Relaxed crystal structures

LaNb7O19 (P321), relaxed in r2SCAN:
{"group": "P321", "cell": {"a": 6.255, "c": 20.11}, "sites": [["La", "2d", "1/3", "2/3", 0.1537], ["Nb", "2d", "1/3", "2/3", 0.8414], ["Nb", "3e", 0.6448, 0, 0], ["Nb", "3f", 0.359, 0, 0.5], ["Nb", "6g", 0.0004, 0.359, 0.3124], ["O", "2d", "1/3", "2/3", 0.0226], ["O", "2d", "1/3", "2/3", 0.2854], ["O", "2d", "1/3", "2/3", 0.511], ["O", "2d", "1/3", "2/3", 0.6821], ["O", "3e", 0.2429, 0, 0], ["O", "3f", 0.757, 0, 0.5], ["O", "6g", -0.0002, 0.7546, 0.6927], ["O", "6g", 0.0347, 0.4133, 0.4032], ["O", "6g", 0.0537, 0.4287, 0.7907], ["O", "6g", 0.0575, 0.6206, 0.9058]]}

Ba6MnNb4O18 (R-3m), relaxed in r2SCAN:
{"group": "R-3m", "cell": {"a": 5.748, "c": 42.346}, "sites": [["Mn", "3a", 0, 0, 0], ["Ba", "6c", 0, 0, 0.3602], ["Ba", "6c", 0, 0, 0.084], ["Ba", "6c", 0, 0, 0.1866], ["Nb", "6c", 0, 0, 0.278], ["Nb", "6c", 0, 0, 0.4485], ["O", "18h", 0.8374, 0.1626, 0.0261], ["O", "18h", 0.5034, 0.4966, 0.08], ["O", "18h", 0.1689, 0.8311, 0.1348]]}

CaLa4CeNb6O24 (P-1), relaxed in r2SCAN:
{"group": "P-1", "cell": {"a": 7.373, "b": 17.518, "c": 7.762, "alpha": 90.53, "beta": 92.58, "gamma": 77.81}, "sites": [["La", "2i", 0.5834, 0.0863, 0.121], ["La", "2i", 0.0802, 0.0865, 0.629], ["Ce", "2i", 0.2508, 0.2486, 0.3757], ["Ca", "2i", 0.7511, 0.2476, 0.8746], ["La", "2i", 0.9114, 0.418, 0.122], ["La", "2i", 0.421, 0.4177, 0.628], ["Nb", "2i", 0.0855, 0.0796, 0.1274], ["Nb", "2i", 0.5858, 0.0782, 0.6227], ["Nb", "2i", 0.2457, 0.2588, 0.8752], ["Nb", "2i", 0.745, 0.259, 0.375], ["Nb", "2i", 0.4217, 0.4003, 0.1258], ["Nb", "2i", 0.9276, 0.4017, 0.6243], ["O", "2i", 0.1468, 0.0253, 0.9205], ["O", "2i", 0.6471, 0.0239, 0.4163], ["O", "2i", 0.0786, 0.0247, 0.3326], ["O", "2i", 0.5785, 0.0245, 0.8305], ["O", "2i", 0.2012, 0.3069, 0.1001], ["O", "2i", 0.7075, 0.3117, 0.5858], ["O", "2i", 0.2434, 0.3065, 0.6503], ["O", "2i", 0.7312, 0.3117, 0.1642], ["O", "2i", 0.4671, 0.3527, 0.9079], ["O", "2i", 0.9867, 0.3522, 0.4035], ["O", "2i", 0.4136, 0.3512, 0.3473], ["O", "2i", 0.93, 0.3534, 0.8415], ["O", "2i", 0.2567, 0.1431, 0.1798], ["O", "2i", 0.7525, 0.1415, 0.6655], ["O", "2i", 0.8546, 0.1421, 0.0845], ["O", "2i", 0.3513, 0.1425, 0.5702], ["O", "2i", 0.0824, 0.194, 0.8404], ["O", "2i", 0.5698, 0.1961, 0.3382], ["O", "2i", 0.4734, 0.1938, 0.9102], ["O", "2i", 0.9841, 0.1964, 0.4117], ["O", "2i", 0.5788, 0.4684, 0.1714], ["O", "2i", 0.0877, 0.4682, 0.6719], ["O", "2i", 0.1956, 0.4676, 0.0791], ["O", "2i", 0.7012, 0.4691, 0.578]]}

MnSc5Nb6O24 (P-1), relaxed in r2SCAN:
{"group": "P-1", "cell": {"a": 6.913, "b": 17.049, "c": 7.051, "alpha": 90.92, "beta": 86.81, "gamma": 89.58}, "sites": [["Mn", "2i", 0.6246, 0.4453, 0.124], ["Sc", "2i", 0.1266, 0.4411, 0.6358], ["Sc", "2i", 0.6236, 0.107, 0.1296], ["Sc", "2i", 0.1224, 0.1065, 0.6293], ["Sc", "2i", 0.3683, 0.2282, 0.8811], ["Sc", "2i", 0.8736, 0.2285, 0.3851], ["Nb", "2i", 0.1243, 0.0613, 0.1271], ["Nb", "2i", 0.6241, 0.0614, 0.6272], ["Nb", "2i", 0.3724, 0.2741, 0.3867], ["Nb", "2i", 0.8683, 0.2745, 0.8904], ["Nb", "2i", 0.1283, 0.3942, 0.1325], ["Nb", "2i", 0.6281, 0.3965, 0.6286], ["O", "2i", 0.5774, 0.0355, 0.3601], ["O", "2i", 0.078, 0.0354, 0.8605], ["O", "2i", 0.171, 0.0352, 0.3925], ["O", "2i", 0.6716, 0.0361, 0.8923], ["O", "2i", 0.5751, 0.3705, 0.3724], ["O", "2i", 0.08, 0.3692, 0.868], ["O", "2i", 0.1665, 0.3695, 0.4011], ["O", "2i", 0.6726, 0.3749, 0.9111], ["O", "2i", 0.32, 0.2964, 0.1202], ["O", "2i", 0.8213, 0.301, 0.6226], ["O", "2i", 0.924, 0.2981, 0.1519], ["O", "2i", 0.4177, 0.3011, 0.6535], ["O", "2i", 0.3335, 0.1287, 0.0762], ["O", "2i", 0.8326, 0.1296, 0.5762], ["O", "2i", 0.913, 0.1294, 0.1839], ["O", "2i", 0.4119, 0.1292, 0.6831], ["O", "2i", 0.351, 0.4545, 0.0845], ["O", "2i", 0.837, 0.4648, 0.5808], ["O", "2i", 0.8988, 0.4591, 0.1712], ["O", "2i", 0.4144, 0.4669, 0.6914], ["O", "2i", 0.584, 0.2062, 0.33], ["O", "2i", 0.0785, 0.2059, 0.8289], ["O", "2i", 0.1629, 0.2059, 0.4384], ["O", "2i", 0.6592, 0.2068, 0.9366]]}

CeMgSc4Nb6O24 (P-1), relaxed in r2SCAN:
{"group": "P-1", "cell": {"a": 6.959, "b": 17.109, "c": 7.168, "alpha": 90.25, "beta": 87.15, "gamma": 89.32}, "sites": [["Ce", "2i", 0.6473, 0.434, 0.1389], ["Mg", "2i", 0.1134, 0.4371, 0.6176], ["Sc", "2i", 0.6246, 0.1047, 0.1276], ["Sc", "2i", 0.1211, 0.1032, 0.6257], ["Sc", "2i", 0.3778, 0.2245, 0.8787], ["Sc", "2i", 0.8614, 0.2263, 0.3737], ["Nb", "2i", 0.125, 0.0608, 0.1245], ["Nb", "2i", 0.6237, 0.0605, 0.6255], ["Nb", "2i", 0.3588, 0.2684, 0.3897], ["Nb", "2i", 0.8776, 0.2695, 0.8717], ["Nb", "2i", 0.1329, 0.3877, 0.122], ["Nb", "2i", 0.6246, 0.3934, 0.627], ["O", "2i", 0.5787, 0.035, 0.3617], ["O", "2i", 0.078, 0.0347, 0.8617], ["O", "2i", 0.1699, 0.0352, 0.3884], ["O", "2i", 0.6715, 0.0355, 0.8891], ["O", "2i", 0.5742, 0.3598, 0.373], ["O", "2i", 0.0721, 0.3656, 0.8644], ["O", "2i", 0.1719, 0.364, 0.3897], ["O", "2i", 0.6641, 0.3635, 0.8844], ["O", "2i", 0.3297, 0.2953, 0.1123], ["O", "2i", 0.8248, 0.293, 0.6138], ["O", "2i", 0.9031, 0.3025, 0.1434], ["O", "2i", 0.415, 0.2917, 0.6438], ["O", "2i", 0.3348, 0.1268, 0.0719], ["O", "2i", 0.8317, 0.1275, 0.5726], ["O", "2i", 0.913, 0.1287, 0.1794], ["O", "2i", 0.4103, 0.1268, 0.6795], ["O", "2i", 0.3356, 0.4608, 0.0747], ["O", "2i", 0.8259, 0.4571, 0.5654], ["O", "2i", 0.9421, 0.4657, 0.1856], ["O", "2i", 0.405, 0.4572, 0.6729], ["O", "2i", 0.5766, 0.2022, 0.3226], ["O", "2i", 0.0861, 0.2015, 0.8261], ["O", "2i", 0.1523, 0.2009, 0.4307], ["O", "2i", 0.6668, 0.2031, 0.9314]]}

CaCeSc4Nb6O24 (P-1), relaxed in r2SCAN:
{"group": "P-1", "cell": {"a": 7, "b": 17.225, "c": 7.233, "alpha": 90.08, "beta": 87.54, "gamma": 89.47}, "sites": [["Ce", "2i", 0.6405, 0.4312, 0.1361], ["Ca", "2i", 0.1131, 0.4287, 0.6206], ["Sc", "2i", 0.6253, 0.1029, 0.1263], ["Sc", "2i", 0.1209, 0.1, 0.6252], ["Sc", "2i", 0.3713, 0.2222, 0.8749], ["Sc", "2i", 0.8698, 0.224, 0.3753], ["Nb", "2i", 0.1251, 0.0602, 0.1244], ["Nb", "2i", 0.6234, 0.0603, 0.6253], ["Nb", "2i", 0.3654, 0.2625, 0.3822], ["Nb", "2i", 0.8741, 0.2639, 0.8741], ["Nb", "2i", 0.1333, 0.3825, 0.1206], ["Nb", "2i", 0.6207, 0.3889, 0.6269], ["O", "2i", 0.5779, 0.0349, 0.3628], ["O", "2i", 0.0799, 0.0336, 0.8633], ["O", "2i", 0.1688, 0.0337, 0.3866], ["O", "2i", 0.6715, 0.0354, 0.8874], ["O", "2i", 0.565, 0.3586, 0.3717], ["O", "2i", 0.0811, 0.3528, 0.8733], ["O", "2i", 0.1659, 0.3522, 0.3748], ["O", "2i", 0.6758, 0.3616, 0.8833], ["O", "2i", 0.3401, 0.2907, 0.1094], ["O", "2i", 0.8291, 0.2914, 0.6145], ["O", "2i", 0.8993, 0.2957, 0.142], ["O", "2i", 0.4113, 0.2898, 0.6391], ["O", "2i", 0.3352, 0.1254, 0.0722], ["O", "2i", 0.8326, 0.126, 0.5716], ["O", "2i", 0.9137, 0.127, 0.1778], ["O", "2i", 0.4098, 0.1252, 0.6784], ["O", "2i", 0.3316, 0.4565, 0.0726], ["O", "2i", 0.8057, 0.4569, 0.5583], ["O", "2i", 0.9389, 0.4587, 0.1734], ["O", "2i", 0.4213, 0.4576, 0.6907], ["O", "2i", 0.5837, 0.1992, 0.3227], ["O", "2i", 0.0819, 0.1964, 0.8243], ["O", "2i", 0.1583, 0.1961, 0.4288], ["O", "2i", 0.661, 0.1999, 0.9282]]}

MnSc4AlNb6O24 (P-1), relaxed in r2SCAN:
{"group": "P-1", "cell": {"a": 6.894, "b": 16.988, "c": 6.94, "alpha": 88.8, "beta": 86.55, "gamma": 90.29}, "sites": [["Mn", "2i", 0.6241, 0.4498, 0.1227], ["Al", "2i", 0.1233, 0.4471, 0.6132], ["Sc", "2i", 0.6259, 0.1092, 0.1178], ["Sc", "2i", 0.1274, 0.11, 0.6202], ["Sc", "2i", 0.3797, 0.2315, 0.8664], ["Sc", "2i", 0.8762, 0.2293, 0.3627], ["Nb", "2i", 0.1255, 0.062, 0.1225], ["Nb", "2i", 0.6254, 0.062, 0.6216], ["Nb", "2i", 0.3784, 0.2786, 0.3611], ["Nb", "2i", 0.8793, 0.2801, 0.8542], ["Nb", "2i", 0.1151, 0.3986, 0.1194], ["Nb", "2i", 0.6222, 0.401, 0.6154], ["O", "2i", 0.5781, 0.0359, 0.3546], ["O", "2i", 0.0777, 0.036, 0.8549], ["O", "2i", 0.1732, 0.0362, 0.392], ["O", "2i", 0.6726, 0.0353, 0.8913], ["O", "2i", 0.5794, 0.3767, 0.3307], ["O", "2i", 0.0757, 0.3796, 0.8327], ["O", "2i", 0.1683, 0.3788, 0.3911], ["O", "2i", 0.6684, 0.3736, 0.8766], ["O", "2i", 0.3198, 0.3045, 0.0959], ["O", "2i", 0.8238, 0.3025, 0.589], ["O", "2i", 0.9302, 0.304, 0.128], ["O", "2i", 0.4324, 0.3019, 0.6261], ["O", "2i", 0.3359, 0.1312, 0.065], ["O", "2i", 0.837, 0.1305, 0.5658], ["O", "2i", 0.916, 0.1304, 0.1713], ["O", "2i", 0.4178, 0.1311, 0.6725], ["O", "2i", 0.347, 0.4657, 0.0687], ["O", "2i", 0.8548, 0.4636, 0.5669], ["O", "2i", 0.9004, 0.4649, 0.1766], ["O", "2i", 0.3922, 0.4591, 0.6531], ["O", "2i", 0.5851, 0.209, 0.3102], ["O", "2i", 0.0889, 0.2109, 0.8104], ["O", "2i", 0.1664, 0.2099, 0.4177], ["O", "2i", 0.6701, 0.2099, 0.9188]]}

CoSc4AlNb6O24 (P-1), relaxed in r2SCAN:
{"group": "P-1", "cell": {"a": 6.898, "b": 16.943, "c": 6.857, "alpha": 90.02, "beta": 86.42, "gamma": 90}, "sites": [["Co", "2i", 0.6251, 0.4549, 0.1249], ["Al", "2i", 0.1245, 0.4496, 0.6253], ["Sc", "2i", 0.6247, 0.1112, 0.125], ["Sc", "2i", 0.1253, 0.1116, 0.6252], ["Sc", "2i", 0.3745, 0.2322, 0.8747], ["Sc", "2i", 0.8755, 0.2315, 0.3758], ["Nb", "2i", 0.1249, 0.0626, 0.1251], ["Nb", "2i", 0.6251, 0.0625, 0.6251], ["Nb", "2i", 0.3766, 0.2823, 0.3746], ["Nb", "2i", 0.8732, 0.2822, 0.8759], ["Nb", "2i", 0.1233, 0.4021, 0.1255], ["Nb", "2i", 0.6269, 0.4035, 0.6252], ["O", "2i", 0.5771, 0.0359, 0.3548], ["O", "2i", 0.0769, 0.036, 0.8548], ["O", "2i", 0.1731, 0.0361, 0.3953], ["O", "2i", 0.6729, 0.0358, 0.8952], ["O", "2i", 0.5785, 0.3806, 0.347], ["O", "2i", 0.0789, 0.3807, 0.8445], ["O", "2i", 0.1714, 0.3809, 0.4059], ["O", "2i", 0.6704, 0.3801, 0.9042], ["O", "2i", 0.3182, 0.3064, 0.1063], ["O", "2i", 0.8184, 0.3062, 0.6068], ["O", "2i", 0.9319, 0.3061, 0.1445], ["O", "2i", 0.4315, 0.3063, 0.6433], ["O", "2i", 0.3342, 0.1319, 0.0724], ["O", "2i", 0.8348, 0.1317, 0.5726], ["O", "2i", 0.9153, 0.1318, 0.1778], ["O", "2i", 0.4157, 0.1318, 0.6778], ["O", "2i", 0.3542, 0.466, 0.074], ["O", "2i", 0.8556, 0.4652, 0.5753], ["O", "2i", 0.896, 0.4648, 0.1765], ["O", "2i", 0.3938, 0.4657, 0.6755], ["O", "2i", 0.5848, 0.212, 0.3216], ["O", "2i", 0.0836, 0.2126, 0.8219], ["O", "2i", 0.1663, 0.2125, 0.4285], ["O", "2i", 0.6653, 0.2118, 0.9285]]}

CoSc5Nb6O24 (P-1), relaxed in r2SCAN:
{"group": "P-1", "cell": {"a": 6.941, "b": 17.039, "c": 7.019, "alpha": 90.3, "beta": 86.59, "gamma": 89.86}, "sites": [["Co", "2i", 0.6248, 0.4436, 0.11], ["Sc", "2i", 0.1285, 0.4418, 0.6324], ["Sc", "2i", 0.6247, 0.1081, 0.1267], ["Sc", "2i", 0.1238, 0.1067, 0.6262], ["Sc", "2i", 0.3729, 0.2284, 0.8746], ["Sc", "2i", 0.8744, 0.2286, 0.3817], ["Nb", "2i", 0.1248, 0.0616, 0.1253], ["Nb", "2i", 0.6243, 0.0614, 0.6262], ["Nb", "2i", 0.373, 0.2744, 0.3751], ["Nb", "2i", 0.8747, 0.2746, 0.8841], ["Nb", "2i", 0.1262, 0.3969, 0.1293], ["Nb", "2i", 0.6244, 0.3971, 0.6154], ["O", "2i", 0.5772, 0.0358, 0.3586], ["O", "2i", 0.0778, 0.0355, 0.859], ["O", "2i", 0.1719, 0.0353, 0.3918], ["O", "2i", 0.6723, 0.0361, 0.8924], ["O", "2i", 0.576, 0.3744, 0.3542], ["O", "2i", 0.0767, 0.3694, 0.8626], ["O", "2i", 0.1713, 0.37, 0.3957], ["O", "2i", 0.6706, 0.3759, 0.9084], ["O", "2i", 0.3232, 0.2979, 0.1107], ["O", "2i", 0.8212, 0.3014, 0.6169], ["O", "2i", 0.9248, 0.2979, 0.1473], ["O", "2i", 0.4237, 0.3011, 0.6429], ["O", "2i", 0.3349, 0.1291, 0.0732], ["O", "2i", 0.8343, 0.1292, 0.5739], ["O", "2i", 0.9143, 0.1293, 0.1806], ["O", "2i", 0.4133, 0.1291, 0.6796], ["O", "2i", 0.3414, 0.461, 0.0718], ["O", "2i", 0.8375, 0.4637, 0.5771], ["O", "2i", 0.9072, 0.4604, 0.1752], ["O", "2i", 0.4168, 0.4649, 0.6862], ["O", "2i", 0.5861, 0.2073, 0.3248], ["O", "2i", 0.0818, 0.206, 0.824], ["O", "2i", 0.1648, 0.2062, 0.432], ["O", "2i", 0.6613, 0.2079, 0.9314]]}

MnSc3AlHf2Nb5O24 (P-1), relaxed in r2SCAN:
{"group": "P-1", "cell": {"a": 6.918, "b": 16.892, "c": 7.053, "alpha": 92.22, "beta": 86.81, "gamma": 90.2}, "sites": [["Mn", "2i", 0.6355, 0.4461, 0.1477], ["Al", "2i", 0.1266, 0.4586, 0.6038], ["Sc", "2i", 0.6233, 0.1087, 0.1353], ["Sc", "2i", 0.128, 0.1091, 0.6342], ["Sc", "2i", 0.3755, 0.2312, 0.8959], ["Hf", "2i", 0.8784, 0.2323, 0.3987], ["Nb", "2i", 0.1256, 0.0616, 0.1302], ["Nb", "2i", 0.6246, 0.0612, 0.6311], ["Nb", "2i", 0.3835, 0.2845, 0.4034], ["Nb", "2i", 0.8763, 0.2778, 0.9027], ["Nb", "2i", 0.1388, 0.3999, 0.1427], ["Hf", "2i", 0.6261, 0.4037, 0.6645], ["O", "2i", 0.5782, 0.0354, 0.362], ["O", "2i", 0.0776, 0.0362, 0.8625], ["O", "2i", 0.1722, 0.0358, 0.3943], ["O", "2i", 0.6728, 0.0358, 0.8943], ["O", "2i", 0.5785, 0.3692, 0.3823], ["O", "2i", 0.0823, 0.3722, 0.8897], ["O", "2i", 0.1701, 0.3752, 0.4259], ["O", "2i", 0.6759, 0.3729, 0.939], ["O", "2i", 0.3203, 0.3011, 0.1351], ["O", "2i", 0.8237, 0.3004, 0.6374], ["O", "2i", 0.9275, 0.2996, 0.1723], ["O", "2i", 0.4247, 0.3016, 0.6717], ["O", "2i", 0.3351, 0.1298, 0.0835], ["O", "2i", 0.8361, 0.1308, 0.5807], ["O", "2i", 0.9143, 0.1308, 0.195], ["O", "2i", 0.4164, 0.1299, 0.6912], ["O", "2i", 0.3577, 0.4663, 0.1129], ["O", "2i", 0.8631, 0.4644, 0.5814], ["O", "2i", 0.9076, 0.463, 0.1893], ["O", "2i", 0.3773, 0.4669, 0.6749], ["O", "2i", 0.588, 0.2071, 0.3425], ["O", "2i", 0.0843, 0.2073, 0.8419], ["O", "2i", 0.1611, 0.2093, 0.4496], ["O", "2i", 0.6664, 0.2075, 0.9492]]}

CoSc10AlTa2Nb10O48 (P1), relaxed in r2SCAN:
{"group": "P1", "cell": {"a": 6.926, "b": 17.027, "c": 6.998, "alpha": 90.1, "beta": 86.57, "gamma": 90.03}, "sites": [["Co", "1a", 0.6259, 0.4421, 0.1139], ["Al", "1a", 0.1234, 0.4451, 0.6267], ["Ta", "1a", 0.1245, 0.3954, 0.1291], ["Ta", "1a", 0.6231, 0.397, 0.6176], ["Sc", "1a", 0.6257, 0.1091, 0.1258], ["Sc", "1a", 0.1251, 0.1082, 0.6253], ["Sc", "1a", 0.3786, 0.2288, 0.8777], ["Sc", "1a", 0.8725, 0.2291, 0.3763], ["Sc", "1a", 0.3748, 0.8926, 0.8747], ["Sc", "1a", 0.8752, 0.8927, 0.375], ["Sc", "1a", 0.625, 0.771, 0.1243], ["Sc", "1a", 0.1247, 0.7713, 0.6245], ["Sc", "1a", 0.3726, 0.556, 0.8747], ["Sc", "1a", 0.8752, 0.556, 0.3727], ["Nb", "1a", 0.1252, 0.0621, 0.1255], ["Nb", "1a", 0.625, 0.0621, 0.6255], ["Nb", "1a", 0.3719, 0.2772, 0.379], ["Nb", "1a", 0.8813, 0.2774, 0.8739], ["Nb", "1a", 0.8748, 0.939, 0.8752], ["Nb", "1a", 0.3754, 0.9389, 0.3748], ["Nb", "1a", 0.6248, 0.7255, 0.6235], ["Nb", "1a", 0.1251, 0.7254, 0.125], ["Nb", "1a", 0.876, 0.6021, 0.8721], ["Nb", "1a", 0.3737, 0.6009, 0.3751], ["O", "1a", 0.5779, 0.0366, 0.3581], ["O", "1a", 0.0779, 0.0365, 0.8584], ["O", "1a", 0.1724, 0.0364, 0.3925], ["O", "1a", 0.6726, 0.0368, 0.8927], ["O", "1a", 0.5789, 0.3741, 0.3518], ["O", "1a", 0.0764, 0.3757, 0.8466], ["O", "1a", 0.1696, 0.3757, 0.4078], ["O", "1a", 0.6671, 0.3765, 0.9047], ["O", "1a", 0.3186, 0.3002, 0.1125], ["O", "1a", 0.8162, 0.3009, 0.6117], ["O", "1a", 0.9301, 0.3002, 0.1416], ["O", "1a", 0.4323, 0.3003, 0.6441], ["O", "1a", 0.3359, 0.1302, 0.0724], ["O", "1a", 0.8351, 0.1305, 0.5727], ["O", "1a", 0.9152, 0.1304, 0.1801], ["O", "1a", 0.4149, 0.1303, 0.6797], ["O", "1a", 0.3397, 0.4613, 0.0763], ["O", "1a", 0.8513, 0.4585, 0.5792], ["O", "1a", 0.9076, 0.4607, 0.1754], ["O", "1a", 0.396, 0.4584, 0.6719], ["O", "1a", 0.5827, 0.2089, 0.3227], ["O", "1a", 0.0866, 0.2081, 0.8218], ["O", "1a", 0.163, 0.2086, 0.4321], ["O", "1a", 0.6673, 0.21, 0.9314], ["O", "1a", 0.4223, 0.9652, 0.6422], ["O", "1a", 0.9225, 0.9652, 0.1423], ["O", "1a", 0.828, 0.9653, 0.6081], ["O", "1a", 0.3276, 0.9651, 0.108], ["O", "1a", 0.4228, 0.6285, 0.64], ["O", "1a", 0.923, 0.6284, 0.1391], ["O", "1a", 0.8279, 0.6291, 0.6067], ["O", "1a", 0.3266, 0.6283, 0.1095], ["O", "1a", 0.6725, 0.6999, 0.8905], ["O", "1a", 0.1709, 0.6989, 0.392], ["O", "1a", 0.08, 0.699, 0.8569], ["O", "1a", 0.5778, 0.6991, 0.3567], ["O", "1a", 0.6646, 0.8712, 0.9279], ["O", "1a", 0.165, 0.871, 0.4275], ["O", "1a", 0.0849, 0.8711, 0.822], ["O", "1a", 0.5855, 0.8711, 0.3218], ["O", "1a", 0.6623, 0.5361, 0.9247], ["O", "1a", 0.1633, 0.5329, 0.4361], ["O", "1a", 0.0846, 0.533, 0.812], ["O", "1a", 0.5862, 0.5338, 0.32], ["O", "1a", 0.4143, 0.7937, 0.6772], ["O", "1a", 0.9148, 0.7935, 0.1772], ["O", "1a", 0.8353, 0.7939, 0.5713], ["O", "1a", 0.3354, 0.7935, 0.0719]]}

CoSc9Al2Ta3Nb9O48 (P1), relaxed in r2SCAN:
{"group": "P1", "cell": {"a": 6.907, "b": 11.328, "c": 10.778, "alpha": 90.1, "beta": 105.08, "gamma": 90}, "sites": [["Co", "1a", 0.6645, 0.4102, 0.0783], ["Al", "1a", 0.3328, 0.4183, 0.4151], ["Al", "1a", -0.0008, 0.4166, 0.7513], ["Ta", "1a", 0.1672, 0.3419, 0.0853], ["Ta", "1a", 0.8348, 0.3444, 0.4199], ["Ta", "1a", 0.4942, 0.3447, 0.742], ["Sc", "1a", -0.001, 0.0915, 0.2506], ["Sc", "1a", 0.6643, 0.0896, 0.5842], ["Sc", "1a", 0.3363, 0.0911, 0.9173], ["Sc", "1a", -0.0016, 0.5828, 0.2491], ["Sc", "1a", 0.6669, 0.5842, 0.5831], ["Sc", "1a", 0.3315, 0.583, 0.9168], ["Sc", "1a", 0.667, 0.911, 0.0837], ["Sc", "1a", 0.3317, 0.9103, 0.4169], ["Sc", "1a", 0.0001, 0.9086, 0.7499], ["Nb", "1a", 0.5011, 0.1657, 0.2529], ["Nb", "1a", 0.1628, 0.1639, 0.5844], ["Nb", "1a", 0.8371, 0.1651, 0.9149], ["Nb", "1a", 0.4986, 0.6524, 0.2498], ["Nb", "1a", 0.1659, 0.6518, 0.583], ["Nb", "1a", 0.8338, 0.6534, 0.9162], ["Nb", "1a", 0.167, 0.8399, 0.0839], ["Nb", "1a", 0.8321, 0.8391, 0.4165], ["Nb", "1a", 0.4995, 0.8391, 0.7499], ["O", "1a", 0.6974, 0.3103, 0.2365], ["O", "1a", 0.3612, 0.3142, 0.5611], ["O", "1a", 0.0252, 0.3125, 0.8963], ["O", "1a", 0.6349, 0.3144, 0.935], ["O", "1a", 0.3053, 0.3132, 0.2717], ["O", "1a", 0.9724, 0.3124, 0.6061], ["O", "1a", 0.3564, 0.1994, 0.0737], ["O", "1a", 0.0201, 0.1997, 0.4075], ["O", "1a", 0.6852, 0.2006, 0.7388], ["O", "1a", 0.9764, 0.1992, 0.0941], ["O", "1a", 0.6466, 0.1994, 0.431], ["O", "1a", 0.3139, 0.2004, 0.7609], ["O", "1a", 0.3652, 0.4414, 0.051], ["O", "1a", 0.0455, 0.4381, 0.3872], ["O", "1a", 0.7112, 0.4376, 0.719], ["O", "1a", 0.9659, 0.4403, 0.117], ["O", "1a", 0.6209, 0.4381, 0.4481], ["O", "1a", 0.2866, 0.4376, 0.7802], ["O", "1a", 0.6907, 0.0611, 0.2151], ["O", "1a", 0.356, 0.0613, 0.5481], ["O", "1a", 0.0257, 0.0606, 0.8802], ["O", "1a", 0.308, 0.0619, 0.2877], ["O", "1a", 0.974, 0.0598, 0.6202], ["O", "1a", 0.6432, 0.0631, 0.9531], ["O", "1a", 0.9706, 0.6937, 0.0943], ["O", "1a", 0.6368, 0.6935, 0.4278], ["O", "1a", 0.3025, 0.6933, 0.7604], ["O", "1a", 0.362, 0.6937, 0.0725], ["O", "1a", 0.0293, 0.6929, 0.4059], ["O", "1a", 0.6962, 0.6946, 0.738], ["O", "1a", 0.3023, 0.8004, 0.2625], ["O", "1a", 0.9686, 0.799, 0.5955], ["O", "1a", 0.6365, 0.8013, 0.9287], ["O", "1a", 0.6965, 0.8002, 0.2377], ["O", "1a", 0.363, 0.7995, 0.5708], ["O", "1a", 0.0316, 0.8002, 0.9047], ["O", "1a", 0.6379, 0.5541, 0.9504], ["O", "1a", 0.3089, 0.5501, 0.2917], ["O", "1a", 0.9741, 0.5485, 0.6214], ["O", "1a", 0.6918, 0.5514, 0.2133], ["O", "1a", 0.3592, 0.5488, 0.5455], ["O", "1a", 0.0219, 0.5496, 0.8745], ["O", "1a", 0.9745, 0.9429, 0.1193], ["O", "1a", 0.6399, 0.942, 0.4528], ["O", "1a", 0.3074, 0.9426, 0.7856], ["O", "1a", 0.3592, 0.9428, 0.0478], ["O", "1a", 0.0244, 0.9424, 0.3815], ["O", "1a", 0.6924, 0.9425, 0.7152]]}
